Relaxed structures: amorphous Si62Na31Ti7 oxide

A learned potential made each cell by melting and quenching, and DFT then relaxed it at 0 K.

A cell of the glass, with its volume free (Na12O60Si24Ti3), relaxed in r2SCAN+rVV10:
99
Lattice="11.1973 0 0 0 11.1973 0 0 0 11.1973" pbc="T T T"
O 7.073 0.299 0.038
O 8.054 8.96 0.024
Si 10.786 3.646 0.091
O 1.605 8.503 0.11
O 5.787 2.78 0.195
O 0.865 4.515 0.32
O 11.024 2.028 0.434
Na 2.553 3.054 0.52
Si 4.666 5.943 0.457
O 4.411 9.659 0.613
Si 8.059 10.405 0.736
O 9.592 10.977 0.711
O 9.564 4.219 1.008
Na 1.721 6.445 0.974
O 9.07 6.878 1.292
O 3.942 7.099 1.411
O 5.659 5.095 1.488
Na 0.135 9.235 1.633
Si 5.457 3.451 1.681
Si 4.185 8.645 1.853
Si 9.451 5.479 2.018
O 4.017 3.156 2.24
O 7.703 10.26 2.299
O 6.759 2.917 2.52
O 5.592 8.61 2.646
O 2.972 9.161 2.772
O 10.841 5.768 2.859
O 8.302 5.062 3.073
Na 6.472 6.45 3.307
Si 6.868 9.327 3.376
O 0.692 10.518 3.398
Si 7.64 3.662 3.658
Na 2.929 4.38 3.832
O 10.895 8.163 3.9
O 7.657 8.179 4.072
Na 8.499 0.537 4.173
Si 11.165 6.597 4.237
Ti 2.461 10.236 4.178
O 3.045 0.79 4.328
O 6.283 10.556 4.327
O 8.639 2.724 4.409
O 6.479 4.393 4.597
Si 11.121 9.681 4.585
O 1.486 6.261 4.782
O 4.248 3.019 5.292
O 3.914 9.64 5.317
O 9.833 10.274 5.256
O 1.274 9.547 5.539
Si 3.663 1.527 5.629
O 10.381 6.069 5.567
Si 5.318 10.367 5.624
Na 9.932 3.706 5.822
Si 5.441 4.03 5.76
O 4.676 5.45 5.99
Na 8.664 8.109 5.968
O 4.909 0.646 6.226
O 0.981 3.988 6.594
Ti 0.887 5.809 6.607
O 2.449 1.726 6.686
O 6.262 9.516 6.654
O 6.223 3.325 6.983
Na 2.516 9.009 7.249
O 2.557 6.108 7.422
Si 4.166 6.201 7.362
O 4.426 7.816 7.376
Na 10.309 10.604 7.446
Si 1.51 2.731 7.566
O 0.035 1.957 7.731
O 8.76 2.837 7.747
Si 5.856 8.486 7.832
O 9.461 8.587 7.897
O 0.05 6.494 8.12
O 6.81 7.216 8.061
Si 7.231 3.217 8.245
O 4.992 5.516 8.544
Si 10.002 2.377 8.711
Si 10.589 7.893 8.719
O 0.682 8.958 8.77
O 2.174 3.189 8.909
O 7.147 4.553 9.089
O 6.835 1.952 9.166
O 5.66 9.387 9.156
Si 6.558 6.105 9.316
O 2.82 10.033 9.406
Na 4.291 3.567 9.457
O 9.734 1.001 9.563
Na 1.764 5.311 9.588
O 10.286 3.597 9.715
O 4.724 0.843 10.146
O 7.994 6.498 10.099
Si 1.422 9.515 10.125
Ti 4.438 10.249 10.139
O 10.253 7.714 10.329
Si 6.169 1.463 10.555
O 5.636 6.681 10.592
O 0.641 10.899 10.61
Si 10.571 0.635 10.938
O 3.53 5.044 11.036
Si 8.784 7.506 10.999

A cell of the glass, with its volume free (Na12O60Si24Ti3), relaxed in r2SCAN+rVV10:
99
Lattice="11.3078 0 0 0 11.3078 0 0 0 11.3078" pbc="T T T"
Si 8.852 11.092 0.061
O 0.777 8.962 0.4
Si 10.514 8.508 0.467
Na 4.088 3.325 0.816
O 3.254 8.015 0.838
Si 4.835 8.588 0.846
O 4.665 10.244 0.817
O 3.279 1.124 0.941
Na 1.446 2.479 1.402
Si 1.972 8.706 1.511
O 8.482 0.036 1.599
O 0.386 4.431 1.719
Si 3.668 11.159 1.8
O 10.13 8.207 2.011
O 2.348 10.174 2.069
O 5.378 8.285 2.359
O 1.306 7.696 2.602
O 3.96 4.692 2.822
O 10.288 1.199 3.026
Si 8.917 0.364 3.149
O 4.355 0.124 3.242
Si 0.099 4.681 3.228
Si 11.091 7.595 3.162
O 5.405 2.466 3.536
O 10.615 6.106 3.538
O 1.394 1.987 3.683
Si 5.935 8.745 3.802
O 6.597 10.207 3.829
O 7.746 1.208 3.863
Si 5.055 3.955 3.893
O 10.522 3.573 4.043
O 9.322 10.362 4.039
Ti 5.96 0.657 4.085
Si 11.192 2.063 4.087
O 1.466 4.871 4.127
O 6.337 4.923 4.096
Si 3.012 5.163 4.126
O 6.982 7.541 4.223
O 3.221 6.69 4.572
O 10.991 8.408 4.552
Na 3.081 1.39 4.913
O 4.731 8.777 4.921
O 3.921 4.158 5.129
Si 6.696 6.191 5.08
Si 10.017 9.532 5.209
O 10.808 1.57 5.629
Si 4.097 7.504 5.702
Na 10.063 6.263 5.79
O 5.519 0.854 5.855
Na 8.771 3.354 5.979
O 5.38 6.484 6.007
O 7.875 5.722 6.059
O 8.989 8.687 6.125
O 10.964 10.355 6.228
Si 0.136 0.53 6.689
O 1.761 0.548 6.727
O 10.396 4.505 7.018
O 3.334 7.654 7.072
Si 5.402 0.446 7.427
Na 3.765 5.337 7.356
O 4 10.996 7.64
Na 1.32 8.394 7.749
Si 8.748 8.436 7.719
O 6.543 10.642 7.84
O 7.295 3.761 7.881
Ti 7.389 5.565 7.998
O 7.414 7.632 7.979
Si 2.501 0.055 8.152
O 10.993 0.83 8.209
O 1.333 3.514 8.202
O 10.074 7.555 8.232
Si 11.135 4.112 8.337
O 8.477 1.152 8.457
O 5.623 1.592 8.515
O 8.883 9.856 8.492
O 3.87 3.586 8.592
Na 5.246 8.012 8.723
O 5.784 5.52 8.78
Si 7.797 11.016 8.775
O 1.795 10.171 8.884
Ti 5.722 3.472 8.98
O 2.559 1.351 9.159
Si 9.897 1.533 9.167
Si 2.507 3.003 9.252
O 10.255 3.078 9.29
O 11.291 5.47 9.305
O 8.589 5.725 9.494
Si 10.011 6.46 9.474
O 7.512 11.058 10.409
O 9.881 0.868 10.677
O 5.901 3.36 10.686
O 2.265 3.475 10.743
Na 5.282 0.862 10.763
Na 1.527 11.207 10.846
O 10.324 7.181 10.895
Na 6.616 5.914 10.967
O 5.646 7.945 10.982
O 9.585 9.67 11.227
Na 1.174 5.324 11.255

A cell of the glass, with its volume free (Na12O60Si25Ti2), relaxed in r2SCAN+rVV10:
99
Lattice="11.075 0 0 0 11.075 0 0 0 11.075" pbc="T T T"
Si 2.019 4.069 0.038
O 7.661 6.433 0.13
Si 1.202 8.563 0.128
O 9.105 1.945 0.734
Na 4.33 2.219 0.74
Si 6.862 5.192 0.654
O 3.237 4.817 0.84
O 0.602 7.301 0.829
O 0.661 4.159 0.981
Na 9.802 6.048 1.048
O 5.12 8.993 1.028
O 2.388 9.332 1.008
Si 6.558 9.838 1.091
O 7.849 4.224 1.602
O 6.124 0.25 1.654
O 5.611 5.522 1.713
Si 3.704 8.783 1.763
Si 8.62 2.841 1.987
Si 4.008 5.666 1.965
O 3.499 7.193 1.956
O 7.594 9.181 2.201
Si 0.472 3.505 2.41
O 1.425 2.195 2.661
O 9.981 3.297 2.748
Si 6.22 1.213 2.964
O 7.686 1.972 2.957
O 5.051 2.275 3.028
Na 0.721 7.309 3.047
O 9.44 7.34 2.974
O 3.783 9.537 3.183
Si 8.748 8.733 3.279
O 0.969 4.663 3.451
O 3.703 5.123 3.464
O 9.82 9.988 3.461
Na 6.031 4.223 3.741
Si 1.506 1.519 4.142
O 6.288 0.287 4.328
O 0.032 0.992 4.394
O 2.652 0.425 4.473
Na 8.905 5.765 4.543
Si 3.026 9.897 4.539
O 1.623 9.027 4.68
O 8.182 8.698 4.836
Si 10.081 10.9 4.777
Si 1.099 4.242 5.019
Si 3.618 5.527 5.064
O 3.703 7.143 5.148
O 1.824 2.771 5.16
O 8.758 0.553 5.325
Na 4.358 2.385 5.316
O 7.445 4.237 5.443
O 10.615 4.186 5.422
Si 7.192 0.461 5.655
O 2.076 5.316 5.686
O 4.656 4.629 5.816
O 6.006 7.899 5.823
O 4.001 9.611 5.794
O 10.782 10.119 6.021
Si 0.776 8.906 6.104
Si 7.33 8.727 6.193
O 10.996 7.544 6.311
Si 4.439 8.084 6.266
O 6.71 1.8 6.435
O 6.944 10.26 6.638
Si 7.392 3.285 6.696
Si 9.932 4.311 6.887
O 9.19 5.732 6.989
Na 6.198 5.875 7.041
O 8.955 3.064 7.246
O 1.911 8.915 7.245
O 8.035 7.998 7.443
Ti 9.781 7.413 7.739
O 4.323 7.533 7.747
O 0.183 4.313 7.83
O 6.545 3.88 7.982
Na 2.364 6.474 8.186
O 10.2 9.086 8.569
Si 2.425 9.548 8.689
O 3.855 10.175 8.871
O 1.276 10.739 8.868
Na 6.067 0.113 9.053
Na 2.976 1.294 9.163
O 10.432 6.438 9.219
Si 11.039 4.932 9.326
O 10.006 0.618 9.413
O 5.001 2.126 9.442
Si 6.228 3.101 9.405
Si 10.861 10.321 9.407
O 7.579 2.156 9.567
O 1.994 8.337 9.743
Na 5.259 8.456 9.691
O 1.5 5.029 9.874
Ti 9.288 2.163 10.037
O 10.014 3.883 10.021
O 6.193 4.208 10.605
Na 8.791 8.363 10.734
O 7.069 9.819 10.67
O 2.377 2.602 10.757
O 0.014 9.694 10.905

A cell of the glass, with its volume free (Na12O60Si24Ti3), relaxed in r2SCAN+rVV10:
99
Lattice="11.0978 0 0 0 11.0978 0 0 0 11.0978" pbc="T T T"
O 1.648 6.316 0.077
O 8.937 7.447 0.117
O 6.969 0.509 0.618
Si 7.453 7.608 0.634
O 0.139 1.041 0.652
O 1.865 9.482 0.793
O 5.687 3.364 0.995
Na 10.761 9.005 0.999
O 4.43 0.05 1.058
Na 2.315 0.642 1.093
O 3.297 4.513 1.084
Na 7.681 2.626 1.321
Si 2.014 5.49 1.357
O 7.167 9.018 1.405
O 6.945 6.329 1.577
O 9.204 10.768 1.563
O 0.719 4.509 1.681
Si 7.615 10.546 1.677
Na 3.843 9.044 1.795
Si 4.506 3.789 1.922
O 9.823 2.787 2.175
Ti 10.418 0.821 2.383
Si 0.098 3.436 2.694
O 2.363 6.296 2.737
O 3.763 2.602 2.853
O 0.393 10.538 2.879
O 1.022 2.122 3.034
O 5.065 4.922 3.017
Si 6.126 6.162 3.004
Na 5.029 0.562 3.194
O 5.394 7.595 3.16
O 7.179 10.948 3.197
O 7.174 2.443 3.778
O 1.669 8.527 3.779
O 4.135 9.763 3.899
O 9.43 0.939 4.053
Na 8.639 4.086 4.113
O 10.916 4.189 4.133
Si 7.799 1.043 4.18
Ti 2.664 2.027 4.222
Si 2.209 7.05 4.152
Si 1.198 10.026 4.184
O 7.102 5.871 4.259
Si 4.695 8.403 4.416
O 1.977 0.291 4.67
O 3.595 7.287 4.944
Na 5.633 3.554 5.043
O 2.125 3.525 5.12
O 1.283 6.136 5.132
O 4.21 1.658 5.285
Si 0.886 4.577 5.319
O 0.185 9.656 5.393
O 9.007 8.204 5.513
O 5.775 8.502 5.64
O 7.276 0.642 5.687
Ti 7.933 6.674 5.814
Na 10.993 1.106 5.949
O 9.109 5.256 6.079
Si 9.997 9.217 6.225
O 9.424 10.699 6.627
Si 4.428 1.148 6.808
O 0.276 4.292 6.779
O 4.819 10.675 6.914
Si 5.669 9.294 7.046
Si 7.904 11.074 7.012
O 7.176 6.722 7.288
Si 9.854 4.597 7.387
O 5.492 2.185 7.473
O 9.223 3.056 7.539
O 7.185 9.702 7.454
O 3.023 1.336 7.629
O 10.403 8.643 7.724
O 1.102 10.62 7.73
O 5.057 8.366 8.219
O 7.923 0.919 8.291
Si 2.078 0.512 8.61
O 9.805 5.394 8.732
Si 0.241 9.577 8.661
Si 8.475 2.345 8.792
Na 8.635 7.333 8.889
Si 5.546 2.789 9.035
O 4.721 4.107 9.198
O 1.029 1.527 9.349
O 7.178 3.14 9.35
O 1.244 8.587 9.449
Na 2.968 5.33 9.601
O 2.816 10.646 9.683
O 10.516 10.553 9.705
Si 5.25 8.581 9.813
O 5.167 1.498 9.95
O 9.555 2.011 9.968
O 5.743 10.076 10.074
Si 10.819 1.017 10.216
O 6.344 7.535 10.463
O 3.787 8.296 10.474
Si 2.404 9.203 10.455
Na 6.174 5.065 10.609
Na 10.592 5.88 10.713
Si 5.471 0.313 11.003

A cell of the glass, with its volume free (Na12O60Si24Ti3), relaxed in r2SCAN+rVV10:
99
Lattice="11.2415 0 0 0 11.2415 0 0 0 11.2415" pbc="T T T"
Si 4.23 0.669 0.03
Si 10.288 1.412 0.1
O 0.017 5.486 0.109
Si 6.193 9.487 0.218
Na 1.179 10.117 0.236
O 4.85 10.435 0.345
Na 8.757 5.544 0.572
O 8.871 1.888 0.755
O 0.096 0.65 0.998
Na 1.781 2.248 1.185
O 4.007 1.562 1.311
Si 2.633 7.982 1.42
Na 5.619 3.149 1.673
Si 0.521 5.605 1.663
O 6.569 8.834 1.671
O 7.784 4.069 1.818
O 1.419 6.91 1.901
Si 8.568 2.725 2.117
O 1.068 4.192 2.132
O 2.241 9.367 2.134
O 3.948 7.287 2.21
O 10.29 5.898 2.311
O 7.968 6.837 2.815
Na 3.056 0.075 2.942
O 7.45 1.756 2.923
O 9.973 2.727 2.934
Si 7.108 8.22 3.042
Na 10.844 0.479 3.185
O 1.552 1.943 3.49
Si 9.338 6.277 3.525
Ti 0.393 3.197 3.742
Si 4.371 7.142 3.739
O 8.092 9.231 3.822
Na 1.066 8.556 3.929
O 5.838 7.831 4.002
O 5.513 3.186 4.147
O 4.457 5.563 4.173
Si 6.766 2.099 4.324
O 10.017 7.472 4.364
O 10.627 10.001 4.427
O 9.241 4.997 4.51
O 1.147 4.681 4.725
Si 9.477 8.992 4.698
O 3.381 7.84 4.798
O 6.149 0.759 4.935
Si 5.391 4.576 5.018
O 6.831 5.294 5.236
O 7.807 2.843 5.32
O 11.019 2.396 5.443
Na 2.731 2.476 5.425
Si 8.167 4.408 5.548
O 3.976 10.889 5.726
Si 5.468 0.078 6.236
O 1.546 0.642 6.153
Si 1.189 5.174 6.234
O 8.896 8.854 6.247
O 1.94 9.243 6.293
O 1.805 6.641 6.445
Si 2.85 7.866 6.37
O 4.892 4.2 6.511
Na 5.984 7.705 6.529
Si 2.547 10.717 6.559
O 6.463 10.146 6.724
O 9.468 0.336 6.761
Ti 11.047 1.355 6.877
O 2.123 4.062 7.02
O 11.012 5.235 6.992
O 8.562 4.565 7.093
Ti 8.328 10.291 7.146
O 5.316 1.181 7.417
O 3.949 7.923 7.494
Si 9.99 4.289 7.799
O 10.446 2.77 7.94
Si 5.408 4.591 8.057
O 3.011 10.882 8.127
O 6.149 5.965 8.222
O 0.699 0.759 8.649
O 6.212 3.281 8.644
Si 2.586 3.831 8.553
O 2.894 2.262 8.712
Si 6.02 1.684 8.796
O 7.419 0.853 8.925
O 3.957 4.638 8.882
O 8.482 9.747 8.889
Si 2.234 0.799 9.012
Na 7.538 7.528 9.045
O 9.955 4.818 9.353
O 1.433 4.356 9.537
Na 3.867 9.261 9.485
Na 4.332 6.809 9.712
Si 8.261 11.046 9.885
O 5.172 1.363 10.128
O 9.704 0.421 10.173
Si 11.227 4.3 10.261
O 5.975 8.408 10.324
O 2.741 0.396 10.532
O 11.021 2.817 10.837
O 2.813 8.018 11.084
O 7.432 10.539 11.162

A cell of the glass, with its volume free (Na12O60Si24Ti3), relaxed in r2SCAN+rVV10:
99
Lattice="11.0867 0 0 0 11.0867 0 0 0 11.0867" pbc="T T T"
Si 7.885 3.989 0.011
O 7.845 5.593 0.021
O 6.953 8.112 0.024
O 0.343 2.314 0.143
O 0.972 8.107 0.169
Si 7.204 9.707 0.3
O 0.036 4.976 0.439
O 5.767 10.38 0.731
O 9.312 7.574 0.821
Si 7.751 6.964 0.881
O 1.739 11.001 0.921
O 3.305 8.913 1.152
O 2.491 5.641 1.3
O 7.743 3.34 1.487
Ti 10.847 8.121 1.514
Si 0.926 5.336 1.756
O 7.916 9.769 1.82
Si 2.737 10.221 1.949
O 8.989 1.069 2.085
O 10.452 9.804 2.227
Si 5.548 10.986 2.208
O 3.932 0.199 2.298
Na 0.482 1.747 2.3
O 7.161 6.729 2.333
O 6.344 1.288 2.432
O 0.338 6.696 2.451
Si 7.771 2.133 2.6
Na 4.651 6.339 2.612
Si 9.082 10.592 2.586
O 0.93 4.112 2.797
Na 3.917 2.397 2.894
O 2.081 9.608 3.309
O 5.012 4.274 3.47
Na 7.237 4.829 3.512
O 5.793 9.959 3.463
Na 7.654 8.334 3.742
O 8.01 2.765 4.002
O 2.019 2.12 4.193
O 3.236 7.231 4.174
O 8.708 10.521 4.167
O 10.946 0.64 4.484
Ti 1.36 4.023 4.627
Si 2.696 8.697 4.551
Si 4.653 4.11 4.999
Si 5.402 9.945 5.05
O 0.793 5.664 5.115
O 3.826 9.695 5.22
Si 1.024 1.489 5.333
O 3.088 4.625 5.269
Si 9.812 10.928 5.376
O 4.74 2.554 5.487
O 6.237 8.657 5.607
O 0.306 2.984 5.749
O 5.834 0.176 5.825
O 8.54 7.357 5.838
O 1.766 8.28 5.828
O 10.309 9.427 5.812
O 5.652 5.025 5.938
Ti 2.314 6.468 5.944
Na 8.338 2.567 6.118
O 1.47 0.654 6.578
O 9.313 0.66 6.627
Si 5.388 1.562 6.62
Si 7.234 7.967 6.676
Si 9.596 8.358 6.772
O 3.914 6.73 6.944
Na 10.474 5.512 7.075
Si 5.23 5.885 7.263
O 6.609 2.117 7.422
Na 2.471 9.962 7.363
O 1.609 5.604 7.534
O 8.168 9.041 7.486
O 4.154 1.045 7.608
O 6.481 6.892 7.583
O 2.483 3.106 7.907
O 10.415 7.599 7.851
Na 7.656 0.177 8.146
Na 11.066 1.3 8.097
Si 1.687 4.374 8.524
O 5.085 4.877 8.511
Si 3.31 1.927 8.666
O 0.178 3.913 9.003
O 2.293 1.052 9.538
Na 9.806 8.939 9.616
O 4.318 2.63 9.726
Si 5.216 3.957 9.825
O 2.458 9.651 9.839
O 2.375 4.711 9.941
O 0.02 10.801 9.864
O 6.694 3.467 10.165
O 8.036 10.463 10.29
Si 1.51 10.972 10.334
O 9.232 3.443 10.41
O 3.333 7.122 10.36
Si 10.858 3.631 10.605
Na 9.551 0.964 10.879
Si 3.222 5.607 10.935
Si 2.536 8.417 10.881
O 4.681 4.911 11.077
